Relaxed structures from a DFT study of interstitial O at the (113) twin boundary in C54 TiSi2

They can include metastable forms and reference structures, such as a clean host or a free molecule. Learned potentials proposed many of the starting structures, and made any amorphous part.

A periodic cell (OSi96Ti48), relaxed in r2SCAN with the first 20 atoms held:
145
Lattice="9.5151 0 0 3.6002 7.5218 0 0 0 28.5201" pbc="T T T"
Si 4.846 6.03 0.62
Si 9.604 6.03 0.62
Si 2.332 2.714 0.798
Si 7.089 2.714 0.798
Si 7.17 7.119 0.988
Si 11.927 7.119 0.988
Ti 4.736 3.611 1.325
Ti 9.494 3.611 1.325
Ti 1.089 0.76 1.959
Ti 5.847 0.76 1.959
Si 5.851 3.106 26.731
Si 10.609 3.106 26.731
Si 4.641 5.986 26.879
Si 9.398 5.986 26.879
Ti 3.598 1.864 27.319
Ti 8.355 1.864 27.319
Si 1.187 0.91 28.019
Si 5.945 0.91 28.019
Ti 2.397 4.916 28.019
Ti 7.155 4.916 28.019
Si 2.344 4.866 2.129
Si 7.103 4.866 2.128
Si 3.522 1.888 2.755
Si 8.28 1.887 2.755
Si 4.786 5.919 3.009
Si 9.545 5.919 3.01
Si 5.929 3.064 3.5
Si 10.686 3.064 3.502
Ti 7.134 7.048 3.662
Ti 11.891 7.046 3.663
Ti 3.531 4.149 4.294
Ti 8.288 4.15 4.293
Si 1.119 0.708 4.489
Si 5.876 0.71 4.487
Si 5.927 5.305 5.109
Si 10.683 5.304 5.112
Si 3.566 1.801 5.259
Si 8.324 1.801 5.258
Si 3.594 6.411 5.828
Si 8.353 6.413 5.823
Ti 5.926 2.941 6.033
Ti 10.686 2.938 6.037
Ti 2.345 0.035 6.616
Ti 7.104 0.032 6.611
Si 3.525 4.096 6.835
Si 8.286 4.101 6.831
Si 4.701 1.181 7.401
Si 9.459 1.178 7.403
Si 5.96 5.196 7.592
Si 10.731 5.194 7.601
Si 7.155 2.287 8.142
Si 2.396 2.292 8.161
Ti 3.562 6.348 8.369
Ti 8.322 6.351 8.363
Ti 4.748 3.429 8.968
Ti 9.508 3.427 8.97
Si 5.917 7.499 9.157
Si 10.676 7.502 9.15
Si 7.105 4.58 9.744
Si 2.34 4.591 9.788
Si 4.781 1.061 9.912
Si 9.542 1.061 9.912
Si 4.788 5.698 10.49
Si 9.559 5.687 10.468
Ti 2.361 2.235 10.698
Ti 7.116 2.227 10.663
Ti 7.137 6.801 11.276
Ti 11.92 6.806 11.286
Si 4.739 3.438 11.54
Si 9.482 3.409 11.543
Si 5.971 0.432 12.062
Si 1.18 0.451 12.093
Si 7.167 4.372 12.249
Si 2.491 4.404 12.406
Si 3.74 1.512 12.608
Si 8.437 1.502 12.604
Ti 4.732 5.615 13.033
Ti 9.442 5.597 13.022
Ti 10.713 2.606 13.746
Si 11.855 6.644 13.722
Si 6.922 6.734 13.726
Ti 5.979 2.577 13.759
O 8.289 6.005 14.566
Si 3.605 1.469 14.881
Si 8.382 1.594 14.872
Si 10.869 4.798 15.034
Si 5.886 4.795 15.091
Si 1.171 0.402 15.248
Si 6.072 0.604 15.447
Ti 8.389 4.06 15.594
Ti 3.631 3.857 15.673
Ti 12.032 6.786 16.196
Ti 7.323 6.75 16.269
Si 1.29 2.656 16.413
Si 6.037 2.747 16.474
Si 4.817 5.637 17.064
Si 9.715 5.604 17.122
Si 3.578 1.617 17.303
Si 8.346 1.603 17.3
Si 2.431 4.476 17.806
Si 7.233 4.493 17.814
Ti 1.238 0.478 17.937
Ti 5.995 0.485 17.979
Ti 4.832 3.385 18.612
Ti 9.606 3.373 18.595
Si 7.24 6.822 18.806
Si 12.005 6.82 18.768
Si 2.445 2.211 19.416
Si 7.208 2.222 19.412
Si 4.802 5.727 19.568
Si 9.548 5.712 19.586
Si 4.771 1.11 20.137
Si 9.541 1.105 20.119
Ti 2.439 4.581 20.339
Ti 7.196 4.577 20.341
Ti 6.02 7.484 20.926
Ti 10.779 7.482 20.912
Si 4.836 3.418 21.145
Si 9.593 3.414 21.136
Si 3.661 6.335 21.707
Si 8.413 6.332 21.718
Si 2.388 2.315 21.907
Si 7.145 2.315 21.905
Si 5.963 5.22 22.459
Si 10.725 5.215 22.457
Ti 4.792 1.159 22.674
Ti 9.551 1.159 22.665
Ti 3.607 4.077 23.273
Ti 8.366 4.074 23.274
Si 2.439 0.001 23.462
Si 7.196 0.001 23.453
Si 6.008 2.91 24.081
Si 10.764 2.909 24.082
Si 3.58 6.441 24.219
Si 8.338 6.438 24.223
Si 3.558 1.803 24.791
Si 8.316 1.804 24.788
Ti 6.007 5.255 24.988
Ti 10.764 5.255 24.986
Ti 1.204 0.702 25.593
Ti 5.963 0.701 25.591
Si 3.617 4.062 25.838
Si 8.375 4.06 25.837
Si 7.155 7.059 26.385
Si 11.914 7.06 26.38

A periodic cell (OSi96Ti48), relaxed in r2SCAN with the first 20 atoms held:
145
Lattice="9.5151 0 0 3.6002 7.5218 0 0 0 28.5201" pbc="T T T"
Si 4.846 6.03 0.62
Si 9.604 6.03 0.62
Si 2.332 2.714 0.798
Si 7.089 2.714 0.798
Si 7.17 7.119 0.988
Si 11.927 7.119 0.988
Ti 4.736 3.611 1.325
Ti 9.494 3.611 1.325
Ti 1.089 0.76 1.959
Ti 5.847 0.76 1.959
Si 5.851 3.106 26.731
Si 10.609 3.106 26.731
Si 4.641 5.986 26.879
Si 9.398 5.986 26.879
Ti 3.598 1.864 27.319
Ti 8.355 1.864 27.319
Si 1.187 0.91 28.019
Si 5.945 0.91 28.019
Ti 2.397 4.916 28.019
Ti 7.155 4.916 28.019
Si 2.347 4.868 2.127
Si 7.104 4.868 2.126
Si 3.525 1.894 2.755
Si 8.282 1.892 2.755
Si 4.788 5.924 3.009
Si 9.547 5.925 3.009
Si 5.93 3.072 3.497
Si 10.687 3.07 3.501
Ti 7.137 7.055 3.658
Ti 11.895 7.053 3.662
Ti 3.533 4.158 4.293
Ti 8.291 4.157 4.288
Si 1.125 0.717 4.488
Si 5.884 0.72 4.484
Si 5.931 5.317 5.106
Si 10.688 5.313 5.109
Si 3.571 1.813 5.256
Si 8.331 1.812 5.256
Si 3.599 6.423 5.827
Si 8.356 6.428 5.816
Ti 5.935 2.955 6.03
Ti 10.691 2.951 6.037
Ti 2.352 0.049 6.615
Ti 7.111 0.048 6.607
Si 3.534 4.11 6.833
Si 8.292 4.117 6.822
Si 4.711 1.201 7.397
Si 9.466 1.192 7.404
Si 5.97 5.214 7.587
Si 10.739 5.213 7.595
Si 7.162 2.312 8.141
Si 2.405 2.311 8.16
Ti 8.33 6.372 8.345
Ti 3.573 6.364 8.367
Ti 9.515 3.447 8.955
Ti 4.756 3.453 8.969
Si 7.09 0.006 9.145
Si 2.326 0.001 9.154
Si 7.115 4.608 9.744
Si 2.35 4.606 9.789
Si 4.791 1.086 9.904
Si 9.559 1.076 9.919
Si 9.565 5.72 10.441
Si 4.805 5.719 10.489
Ti 2.375 2.245 10.7
Ti 7.129 2.257 10.663
Ti 7.162 6.829 11.295
Ti 11.918 6.827 11.303
Si 4.751 3.446 11.544
Si 9.478 3.428 11.482
Si 5.979 0.487 12.046
Si 1.185 0.467 12.116
Si 7.174 4.423 12.266
Si 2.561 4.399 12.366
Si 3.748 1.519 12.616
Si 8.45 1.531 12.632
Ti 9.482 5.666 12.94
Ti 4.788 5.623 13.028
Ti 5.998 2.583 13.75
Si 7.097 6.674 13.748
Ti 10.697 2.617 13.768
Si 11.968 6.572 13.76
O 9.624 4.322 14.304
Si 8.226 1.421 14.904
Si 3.537 1.454 14.885
Si 6.099 4.787 15.04
Si 1.185 0.37 15.236
Si 5.953 0.391 15.336
Si 10.898 4.775 15.35
Ti 3.667 3.858 15.622
Ti 8.406 3.801 15.775
Ti 7.295 6.735 16.243
Ti 12.028 6.752 16.239
Si 6.04 2.634 16.432
Si 1.319 2.561 16.475
Si 4.88 5.604 17.02
Si 9.574 5.643 17.121
Si 3.583 1.573 17.297
Si 8.334 1.564 17.328
Si 2.48 4.428 17.822
Si 7.172 4.463 17.86
Ti 1.243 0.437 17.955
Ti 5.989 0.47 17.998
Ti 4.836 3.343 18.596
Ti 9.596 3.345 18.605
Si 7.252 6.793 18.797
Si 12.001 6.783 18.788
Si 2.452 2.179 19.423
Si 7.202 2.197 19.433
Si 4.799 5.697 19.555
Si 9.56 5.686 19.596
Si 4.77 1.085 20.148
Si 9.531 1.077 20.128
Ti 2.439 4.553 20.345
Ti 7.194 4.561 20.367
Ti 6.018 7.458 20.922
Ti 10.777 7.459 20.923
Si 4.836 3.397 21.142
Si 9.593 3.389 21.146
Si 3.666 6.312 21.708
Si 8.415 6.322 21.724
Si 2.385 2.293 21.912
Si 7.145 2.294 21.916
Si 5.961 5.203 22.469
Si 10.722 5.2 22.46
Ti 4.793 1.146 22.682
Ti 9.552 1.141 22.674
Ti 3.605 4.061 23.274
Ti 8.363 4.063 23.277
Si 6.04 7.51 23.463
Si 10.799 7.508 23.461
Si 6.006 2.902 24.086
Si 10.762 2.899 24.084
Si 3.579 6.428 24.22
Si 8.339 6.427 24.226
Si 3.555 1.796 24.793
Si 8.314 1.796 24.79
Ti 6.008 5.247 24.993
Ti 10.766 5.246 24.99
Ti 1.203 0.696 25.593
Ti 5.961 0.696 25.593
Si 3.619 4.057 25.838
Si 8.376 4.056 25.84
Si 7.155 7.058 26.386
Si 11.913 7.057 26.382

A periodic cell (OSi96Ti48), relaxed in r2SCAN with the first 20 atoms held:
145
Lattice="9.5151 0 0 3.6002 7.5218 0 0 0 28.5201" pbc="T T T"
Si 4.846 6.03 0.62
Si 9.604 6.03 0.62
Si 2.332 2.714 0.798
Si 7.089 2.714 0.798
Si 7.17 7.119 0.988
Si 11.927 7.119 0.988
Ti 4.736 3.611 1.325
Ti 9.494 3.611 1.325
Ti 1.089 0.76 1.959
Ti 5.847 0.76 1.959
Si 5.851 3.106 26.731
Si 10.609 3.106 26.731
Si 4.641 5.986 26.879
Si 9.398 5.986 26.879
Ti 3.598 1.864 27.319
Ti 8.355 1.864 27.319
Si 1.187 0.91 28.019
Si 5.945 0.91 28.019
Ti 2.397 4.916 28.019
Ti 7.155 4.916 28.019
Si 2.348 4.866 2.13
Si 7.104 4.866 2.131
Si 3.523 1.89 2.758
Si 8.28 1.891 2.759
Si 4.792 5.921 3.013
Si 9.546 5.922 3.011
Si 5.928 3.068 3.505
Si 10.686 3.067 3.503
Ti 7.138 7.048 3.667
Ti 11.897 7.049 3.666
Ti 3.531 4.156 4.297
Ti 8.29 4.156 4.3
Si 1.126 0.713 4.492
Si 5.882 0.713 4.491
Si 5.928 5.311 5.119
Si 10.689 5.311 5.11
Si 3.571 1.805 5.261
Si 8.332 1.808 5.264
Si 3.598 6.421 5.837
Si 8.355 6.42 5.834
Ti 5.933 2.945 6.044
Ti 10.69 2.946 6.04
Ti 2.35 0.042 6.626
Ti 7.108 0.047 6.621
Si 3.535 4.106 6.831
Si 8.29 4.105 6.845
Si 4.709 1.184 7.409
Si 9.46 1.194 7.42
Si 5.984 5.205 7.61
Si 10.713 5.213 7.591
Si 2.408 2.286 8.152
Si 7.162 2.302 8.166
Ti 3.581 6.361 8.38
Ti 8.33 6.355 8.377
Ti 4.76 3.437 8.958
Ti 9.515 3.442 8.987
Si 5.919 7.507 9.178
Si 10.691 7.511 9.162
Si 2.372 4.577 9.674
Si 7.094 4.607 9.796
Si 4.785 1.07 9.918
Si 9.559 1.073 9.938
Si 4.786 5.68 10.535
Si 9.552 5.717 10.5
Ti 2.356 2.244 10.688
Ti 7.129 2.245 10.705
Ti 7.155 6.801 11.31
Ti 11.909 6.839 11.314
Si 4.798 3.376 11.489
Si 9.471 3.447 11.574
Si 5.949 0.468 12.079
Si 2.27 4.474 12.149
Si 1.191 0.437 12.156
Si 7.239 4.387 12.426
Si 3.697 1.487 12.617
Si 8.471 1.546 12.647
Ti 9.446 5.655 13.035
Ti 4.577 5.53 13.092
O 3.086 4.091 13.639
Si 6.994 6.605 13.749
Ti 5.977 2.576 13.756
Ti 1.357 2.695 13.772
Si 11.746 6.762 13.775
Si 3.574 1.421 14.897
Si 8.218 1.501 14.91
Si 6.006 4.808 15.061
Si 10.647 4.968 15.133
Si 5.955 0.349 15.27
Si 1.171 0.435 15.252
Ti 3.586 3.909 15.561
Ti 8.354 3.91 15.619
Ti 7.28 6.746 16.229
Ti 12.055 6.79 16.255
Si 6.015 2.647 16.406
Si 10.786 2.686 16.401
Si 4.842 5.627 17.032
Si 9.561 5.635 17.098
Si 3.561 1.587 17.293
Si 8.322 1.617 17.304
Si 2.429 4.473 17.801
Si 7.171 4.462 17.793
Ti 1.219 0.483 17.934
Ti 5.979 0.48 17.959
Ti 4.825 3.363 18.581
Ti 9.586 3.373 18.584
Si 7.233 6.811 18.772
Si 11.985 6.812 18.78
Si 2.43 2.208 19.401
Si 7.186 2.213 19.412
Si 4.788 5.715 19.543
Si 9.548 5.713 19.575
Si 4.763 1.1 20.122
Si 9.525 1.1 20.117
Ti 2.428 4.574 20.333
Ti 7.182 4.576 20.331
Ti 6.011 7.473 20.909
Ti 10.768 7.477 20.915
Si 4.821 3.416 21.125
Si 9.582 3.411 21.127
Si 3.656 6.327 21.699
Si 8.405 6.33 21.707
Si 2.379 2.309 21.897
Si 7.138 2.311 21.9
Si 5.958 5.212 22.452
Si 10.715 5.212 22.452
Ti 4.784 1.157 22.664
Ti 9.542 1.155 22.662
Ti 3.6 4.071 23.267
Ti 8.358 4.072 23.267
Si 6.032 7.52 23.451
Si 10.79 7.519 23.452
Si 6.001 2.907 24.076
Si 10.758 2.905 24.075
Si 3.575 6.437 24.212
Si 8.333 6.436 24.216
Si 3.552 1.801 24.786
Si 8.311 1.801 24.786
Ti 6.003 5.253 24.983
Ti 10.761 5.252 24.983
Ti 1.2 0.699 25.589
Ti 5.959 0.7 25.589
Si 3.615 4.06 25.834
Si 8.373 4.06 25.834
Si 7.154 7.059 26.378
Si 11.912 7.058 26.378

A periodic cell (OSi96Ti48), relaxed in r2SCAN with the first 20 atoms held:
145
Lattice="9.5151 0 0 3.6002 7.5218 0 0 0 28.5201" pbc="T T T"
Si 4.846 6.03 0.62
Si 9.604 6.03 0.62
Si 2.332 2.714 0.798
Si 7.089 2.714 0.798
Si 7.17 7.119 0.988
Si 11.927 7.119 0.988
Ti 4.736 3.611 1.325
Ti 9.494 3.611 1.325
Ti 1.089 0.76 1.959
Ti 5.847 0.76 1.959
Si 5.851 3.106 26.731
Si 10.609 3.106 26.731
Si 4.641 5.986 26.879
Si 9.398 5.986 26.879
Ti 3.598 1.864 27.319
Ti 8.355 1.864 27.319
Si 1.187 0.91 28.019
Si 5.945 0.91 28.019
Ti 2.397 4.916 28.019
Ti 7.155 4.916 28.019
Si 2.348 4.867 2.13
Si 7.103 4.867 2.13
Si 3.523 1.894 2.76
Si 8.28 1.894 2.759
Si 4.79 5.923 3.012
Si 9.546 5.925 3.011
Si 5.929 3.07 3.509
Si 10.689 3.07 3.503
Ti 7.139 7.052 3.665
Ti 11.896 7.053 3.662
Ti 3.533 4.158 4.298
Ti 8.29 4.159 4.296
Si 1.124 0.717 4.491
Si 5.886 0.715 4.492
Si 5.928 5.313 5.116
Si 10.687 5.318 5.112
Si 3.576 1.81 5.267
Si 8.333 1.809 5.262
Si 3.595 6.425 5.829
Si 8.356 6.422 5.831
Ti 10.692 2.954 6.039
Ti 5.938 2.946 6.053
Ti 2.349 0.047 6.624
Ti 7.106 0.055 6.63
Si 3.543 4.112 6.837
Si 8.28 4.11 6.83
Si 4.707 1.194 7.419
Si 9.468 1.2 7.408
Si 5.977 5.208 7.605
Si 10.742 5.219 7.592
Si 2.41 2.309 8.151
Si 7.161 2.298 8.201
Ti 3.577 6.376 8.368
Ti 8.335 6.361 8.373
Ti 9.519 3.452 8.936
Ti 4.759 3.447 8.989
Si 2.326 0.001 9.159
Si 10.705 7.507 9.182
Si 2.366 4.632 9.761
Si 7.121 4.577 9.768
Si 4.812 1.084 9.94
Si 9.488 1.105 9.944
Si 4.805 5.704 10.477
Si 9.558 5.706 10.492
Ti 2.402 2.286 10.675
Ti 7.175 2.25 10.788
Ti 7.178 6.815 11.287
Ti 11.921 6.831 11.318
Si 9.679 3.422 11.413
Si 4.684 3.449 11.574
Si 1.284 0.454 11.898
Si 5.958 0.437 12.115
Si 2.449 4.479 12.318
Si 7.031 4.505 12.338
Si 3.694 1.491 12.604
Ti 9.511 5.55 13.002
Ti 4.673 5.686 13.026
Si 8.363 2.659 13.162
Si 9.322 0.323 13.734
Si 7.189 6.612 13.739
Ti 1.305 2.641 13.777
Ti 5.859 2.619 13.779
O 10.618 6.371 14.526
Si 3.553 1.507 14.882
Si 5.804 0.086 15.034
Si 5.98 4.86 15.041
Si 7.692 1.494 15.186
Si 10.804 4.74 15.152
Si 1.372 0.4 15.463
Ti 8.378 3.854 15.595
Ti 3.634 3.869 15.69
Ti 12.027 6.748 16.153
Ti 7.263 6.758 16.221
Si 10.744 2.611 16.461
Si 5.965 2.759 16.453
Si 4.821 5.635 17.046
Si 9.556 5.558 17.097
Si 3.572 1.594 17.296
Si 8.431 1.544 17.384
Si 2.405 4.448 17.802
Si 7.198 4.452 17.795
Ti 5.994 0.447 17.89
Ti 1.239 0.454 17.997
Ti 4.812 3.367 18.592
Ti 9.583 3.361 18.622
Si 7.242 6.794 18.77
Si 11.988 6.78 18.757
Si 2.446 2.202 19.419
Si 7.177 2.199 19.39
Si 4.785 5.709 19.559
Si 9.54 5.713 19.566
Si 4.781 1.079 20.098
Si 9.512 1.091 20.135
Ti 2.422 4.569 20.333
Ti 7.187 4.563 20.328
Ti 6.012 7.469 20.908
Ti 10.773 7.468 20.906
Si 4.829 3.399 21.129
Si 9.585 3.401 21.147
Si 3.655 6.319 21.706
Si 8.41 6.32 21.708
Si 2.377 2.302 21.902
Si 7.134 2.306 21.896
Si 5.955 5.209 22.448
Si 10.717 5.21 22.455
Ti 9.542 1.149 22.669
Ti 4.785 1.15 22.655
Ti 3.602 4.066 23.268
Ti 8.357 4.069 23.272
Si 6.035 7.513 23.45
Si 10.79 7.517 23.45
Si 6.002 2.9 24.074
Si 10.76 2.902 24.079
Si 3.575 6.433 24.215
Si 8.333 6.435 24.216
Si 3.555 1.798 24.784
Si 8.309 1.801 24.787
Ti 6.003 5.25 24.981
Ti 10.76 5.25 24.984
Ti 1.201 0.698 25.589
Ti 5.959 0.698 25.59
Si 3.617 4.059 25.834
Si 8.374 4.059 25.836
Si 7.154 7.057 26.379
Si 11.911 7.058 26.378

A periodic cell (OSi96Ti48), relaxed in r2SCAN with the first 20 atoms held:
145
Lattice="9.5151 0 0 3.6002 7.5218 0 0 0 28.5201" pbc="T T T"
Si 4.846 6.03 0.62
Si 9.604 6.03 0.62
Si 2.332 2.714 0.798
Si 7.089 2.714 0.798
Si 7.17 7.119 0.988
Si 11.927 7.119 0.988
Ti 4.736 3.611 1.325
Ti 9.494 3.611 1.325
Ti 1.089 0.76 1.959
Ti 5.847 0.76 1.959
Si 5.851 3.106 26.731
Si 10.609 3.106 26.731
Si 4.641 5.986 26.879
Si 9.398 5.986 26.879
Ti 3.598 1.864 27.319
Ti 8.355 1.864 27.319
Si 1.187 0.91 28.019
Si 5.945 0.91 28.019
Ti 2.397 4.916 28.019
Ti 7.155 4.916 28.019
Si 2.349 4.866 2.128
Si 7.107 4.866 2.129
Si 3.526 1.888 2.756
Si 8.283 1.89 2.756
Si 4.793 5.921 3.01
Si 9.551 5.921 3.01
Si 5.932 3.066 3.501
Si 10.69 3.067 3.5
Ti 7.142 7.048 3.663
Ti 11.899 7.048 3.663
Ti 3.537 4.153 4.292
Ti 8.295 4.153 4.295
Si 1.13 0.713 4.487
Si 5.887 0.711 4.488
Si 5.935 5.308 5.112
Si 10.692 5.309 5.115
Si 3.578 1.805 5.256
Si 8.334 1.805 5.256
Si 3.604 6.417 5.823
Si 8.363 6.415 5.828
Ti 5.941 2.943 6.037
Ti 10.7 2.944 6.035
Ti 2.359 0.04 6.613
Ti 7.116 0.04 6.614
Si 3.542 4.105 6.832
Si 8.305 4.101 6.836
Si 4.714 1.183 7.401
Si 9.475 1.187 7.397
Si 5.989 5.203 7.599
Si 10.749 5.201 7.606
Si 2.41 2.301 8.153
Si 7.17 2.296 8.154
Ti 3.582 6.359 8.359
Ti 8.344 6.353 8.37
Ti 4.771 3.432 8.962
Ti 9.527 3.439 8.981
Si 5.939 7.515 9.152
Si 10.693 7.503 9.16
Si 2.371 4.606 9.781
Si 7.13 4.597 9.775
Si 4.792 1.07 9.912
Si 9.527 1.074 9.9
Si 4.825 5.687 10.448
Si 9.58 5.693 10.496
Ti 2.38 2.252 10.682
Ti 7.13 2.26 10.679
Ti 7.174 6.797 11.29
Ti 11.922 6.804 11.309
Si 4.752 3.421 11.525
Si 9.514 3.428 11.563
Si 1.205 0.447 11.997
Si 5.979 0.444 12.028
Si 2.546 4.374 12.454
Si 7.275 4.395 12.453
Si 3.746 1.487 12.592
Si 8.452 1.504 12.597
Ti 4.816 5.616 12.948
Ti 9.538 5.668 13.031
Ti 5.985 2.527 13.728
Si 7.129 6.607 13.747
Ti 10.694 2.61 13.779
Si 12.054 6.495 13.776
Si 1.122 0.177 14.513
Si 3.424 1.487 14.861
Si 8.373 1.483 14.883
Si 6.035 4.749 14.976
Si 10.756 4.866 15.081
Si 5.98 0.368 15.313
Ti 3.615 3.923 15.533
Ti 8.387 3.905 15.621
Ti 7.252 6.745 16.24
O 4.745 7.178 16.169
Ti 12.044 6.79 16.298
Si 6.006 2.634 16.382
Si 10.796 2.742 16.425
Si 4.903 5.472 17.051
Si 9.585 5.626 17.057
Si 3.553 1.593 17.265
Si 8.283 1.637 17.285
Si 7.174 4.443 17.794
Si 2.462 4.465 17.785
Ti 1.208 0.503 18.02
Ti 5.969 0.467 17.96
Ti 4.827 3.313 18.597
Ti 9.589 3.357 18.594
Si 7.231 6.799 18.776
Si 11.987 6.812 18.802
Si 2.44 2.226 19.42
Si 7.189 2.197 19.416
Si 4.769 5.71 19.529
Si 9.54 5.711 19.556
Si 4.752 1.089 20.128
Si 9.506 1.105 20.156
Ti 2.428 4.579 20.333
Ti 7.172 4.569 20.327
Ti 5.997 7.473 20.91
Ti 10.759 7.472 20.922
Si 4.821 3.407 21.136
Si 9.578 3.418 21.136
Si 3.651 6.325 21.714
Si 8.403 6.32 21.704
Si 2.375 2.31 21.907
Si 7.134 2.306 21.907
Si 5.951 5.209 22.451
Si 10.713 5.214 22.46
Ti 4.784 1.153 22.669
Ti 9.54 1.156 22.678
Ti 3.597 4.071 23.273
Ti 8.354 4.071 23.272
Si 6.034 7.517 23.452
Si 10.789 7.517 23.457
Si 5.997 2.905 24.08
Si 10.755 2.909 24.08
Si 3.573 6.435 24.22
Si 8.328 6.436 24.217
Si 3.55 1.8 24.788
Si 8.306 1.802 24.792
Ti 6.002 5.252 24.984
Ti 10.76 5.251 24.988
Ti 1.198 0.7 25.591
Ti 5.955 0.699 25.592
Si 3.616 4.059 25.837
Si 8.372 4.061 25.837
Si 7.152 7.058 26.381
Si 11.91 7.059 26.382

A periodic cell (OSi96Ti48), relaxed in r2SCAN with the first 20 atoms held:
145
Lattice="9.5151 0 0 3.6002 7.5218 0 0 0 28.5201" pbc="T T T"
Si 4.846 6.03 0.62
Si 9.604 6.03 0.62
Si 2.332 2.714 0.798
Si 7.089 2.714 0.798
Si 7.17 7.119 0.988
Si 11.927 7.119 0.988
Ti 4.736 3.611 1.325
Ti 9.494 3.611 1.325
Ti 1.089 0.76 1.959
Ti 5.847 0.76 1.959
Si 5.851 3.106 26.731
Si 10.609 3.106 26.731
Si 4.641 5.986 26.879
Si 9.398 5.986 26.879
Ti 3.598 1.864 27.319
Ti 8.355 1.864 27.319
Si 1.187 0.91 28.019
Si 5.945 0.91 28.019
Ti 2.397 4.916 28.019
Ti 7.155 4.916 28.019
Si 2.348 4.866 2.132
Si 7.106 4.867 2.131
Si 3.524 1.891 2.76
Si 8.283 1.89 2.757
Si 4.793 5.92 3.013
Si 9.551 5.921 3.013
Si 5.928 3.069 3.503
Si 10.687 3.07 3.505
Ti 7.141 7.049 3.666
Ti 11.899 7.05 3.667
Ti 3.534 4.155 4.302
Ti 8.29 4.156 4.299
Si 1.13 0.714 4.493
Si 5.883 0.713 4.491
Si 5.931 5.314 5.122
Si 10.687 5.315 5.12
Si 3.576 1.805 5.266
Si 8.328 1.809 5.257
Si 3.601 6.418 5.837
Si 8.358 6.423 5.836
Ti 5.937 2.948 6.04
Ti 10.696 2.949 6.043
Ti 2.353 0.045 6.63
Ti 7.111 0.045 6.62
Si 3.541 4.108 6.846
Si 8.297 4.106 6.84
Si 4.707 1.195 7.419
Si 9.473 1.185 7.395
Si 5.987 5.203 7.612
Si 10.745 5.209 7.61
Si 2.407 2.305 8.168
Si 7.16 2.305 8.157
Ti 3.578 6.357 8.381
Ti 8.333 6.362 8.38
Ti 4.766 3.439 8.991
Ti 9.519 3.447 8.976
Si 5.931 7.519 9.177
Si 10.673 7.514 9.165
Si 2.363 4.606 9.796
Si 7.124 4.608 9.796
Si 4.794 1.071 9.94
Si 9.482 1.087 9.856
Si 4.827 5.676 10.499
Si 9.57 5.702 10.491
Ti 2.371 2.254 10.701
Ti 7.112 2.254 10.686
Ti 7.171 6.804 11.311
Ti 11.913 6.821 11.314
Si 9.515 3.416 11.548
Si 4.743 3.436 11.562
Si 1.175 0.438 11.937
Si 5.957 0.444 12.123
Si 2.515 4.391 12.437
Si 7.285 4.389 12.447
Si 3.724 1.505 12.617
Si 8.406 1.536 12.614
Ti 9.573 5.595 13.01
Ti 4.777 5.72 13.034
Ti 1.247 2.508 13.72
O 1.204 0.29 13.772
Ti 5.957 2.619 13.767
Si 7.321 6.514 13.76
Si 11.884 6.56 13.781
Si 3.688 1.535 14.904
Si 8.159 1.47 14.894
Si 10.76 4.778 15.05
Si 6.024 4.857 15.061
Si 5.933 0.371 15.214
Si 1.478 0.419 15.46
Ti 8.378 3.903 15.56
Ti 3.625 3.958 15.596
Ti 7.296 6.787 16.244
Ti 11.987 6.76 16.263
Si 6.01 2.679 16.407
Si 10.759 2.675 16.384
Si 4.846 5.642 17.041
Si 9.599 5.606 17.04
Si 3.561 1.625 17.304
Si 8.322 1.599 17.285
Si 2.438 4.456 17.794
Si 7.187 4.463 17.766
Ti 5.969 0.466 17.936
Ti 1.2 0.481 17.972
Ti 4.831 3.373 18.585
Ti 9.588 3.352 18.573
Si 7.238 6.807 18.78
Si 11.973 6.805 18.785
Si 2.435 2.21 19.411
Si 7.183 2.204 19.391
Si 4.781 5.717 19.548
Si 9.536 5.706 19.542
Si 4.763 1.097 20.116
Si 9.51 1.099 20.131
Ti 2.421 4.571 20.33
Ti 7.178 4.569 20.318
Ti 6.007 7.472 20.909
Ti 10.761 7.472 20.911
Si 4.819 3.41 21.124
Si 9.579 3.411 21.122
Si 3.65 6.326 21.701
Si 8.408 6.32 21.697
Si 2.374 2.308 21.901
Si 7.135 2.309 21.892
Si 5.955 5.21 22.447
Si 10.711 5.212 22.45
Ti 4.783 1.153 22.659
Ti 9.54 1.155 22.665
Ti 3.599 4.07 23.266
Ti 8.356 4.069 23.265
Si 6.032 7.516 23.45
Si 10.79 7.518 23.45
Si 6 2.903 24.072
Si 10.757 2.905 24.076
Si 3.573 6.436 24.213
Si 8.331 6.435 24.212
Si 3.552 1.8 24.785
Si 8.308 1.801 24.786
Ti 6.002 5.251 24.981
Ti 10.759 5.252 24.982
Ti 1.2 0.699 25.589
Ti 5.957 0.699 25.588
Si 3.616 4.06 25.833
Si 8.373 4.06 25.833
Si 7.154 7.057 26.376
Si 11.912 7.058 26.378
